Relaxed point defects in Bi3SbTlIn7S18 (Pm)

Each is one defect in a periodic cell, named by the atoms that it adds and removes. Nearby atoms may have rearranged, and its site needn't be the most stable one. Unless it was free, the lattice is the bulk crystal's, which may come from another functional.

One S vacancy (Bi9In21S53Sb3Tl3), relaxed in HSE06+D3(BJ):
89
Lattice="10.9374 0 -0.0185 0 11.7276 0 -1.2705 0 15.8264" pbc="T T T"
S 9.872 1.958 0.87
S 9.934 5.838 0.87
S 9.914 9.839 0.862
In 7.793 0.041 1.21
S 6.203 1.985 1.218
In 7.817 3.919 1.22
S 6.217 5.87 1.187
In 7.782 7.837 1.213
S 6.214 9.799 1.193
S 2.744 5.893 1.257
S 2.759 9.791 1.277
S 2.772 1.976 1.417
Bi 0.918 0.015 1.67
Bi 0.921 3.929 1.701
Bi 0.904 7.858 1.692
In 4.909 5.885 3.249
S 9.008 0.008 3.338
In 4.921 1.969 3.29
S 9.021 7.81 3.321
In 4.901 9.788 3.256
S 9.009 3.907 3.365
S 3.683 0.01 4.117
S 3.686 3.937 4.105
S 3.672 7.831 4.093
S 0.661 9.77 4.785
S 0.64 1.973 4.854
S 0.636 5.815 4.856
In 9.032 9.772 4.946
In 9.006 1.941 4.974
In 8.995 5.861 4.97
S 6.475 1.965 5.319
S 6.467 5.888 5.289
S 6.471 9.781 5.282
In 5.056 0.002 6.373
In 5.05 3.931 6.355
In 5.054 7.848 6.369
Bi 0.959 11.7 6.615
Bi 0.993 3.879 6.74
Bi 0.974 7.731 6.667
S 9.294 3.905 6.816
S 9.272 7.847 6.774
S 9.27 11.702 6.77
S 3.497 1.968 7.164
S 3.496 5.892 7.178
S 3.49 9.795 7.196
S 6.2 0.032 8.625
S 6.23 3.938 8.577
S 6.213 7.836 8.611
S 0.423 1.909 8.818
S 0.443 5.911 8.773
S 0.386 9.708 8.763
Bi 8.712 9.734 9.028
Bi 8.762 1.992 9.072
Bi 8.806 5.795 9.081
In 4.639 2.04 9.42
In 4.659 5.845 9.432
In 4.682 9.812 9.419
S 3.159 3.912 10.421
S 3.242 7.841 10.423
S 3.251 0.072 10.524
Tl 0.725 11.561 10.582
S 9.088 0.026 10.845
S 9.023 7.807 10.827
S 9.064 3.871 10.851
Tl 0.715 7.63 10.904
S 6.021 1.99 11.705
Tl 0.73 3.028 11.713
S 5.973 5.868 11.739
S 5.98 9.784 11.72
In 4.651 3.907 12.43
S 0.632 9.751 12.412
S 0.65 5.671 12.474
In 4.706 7.827 12.493
In 4.832 0.048 12.6
Sb 8.725 5.848 14.248
Sb 8.77 9.681 14.246
Sb 8.569 1.96 14.25
S 6.901 0.014 14.525
S 3.323 0.085 14.521
S 3.365 3.84 14.516
S 6.915 3.94 14.527
S 6.982 7.807 14.537
In 1.846 5.874 14.583
S 3.419 7.851 14.56
In 1.796 9.806 14.584
In 1.655 1.973 14.746
S -0.235 0.095 14.852
S -0.27 3.832 14.909
S -0.323 7.87 14.91
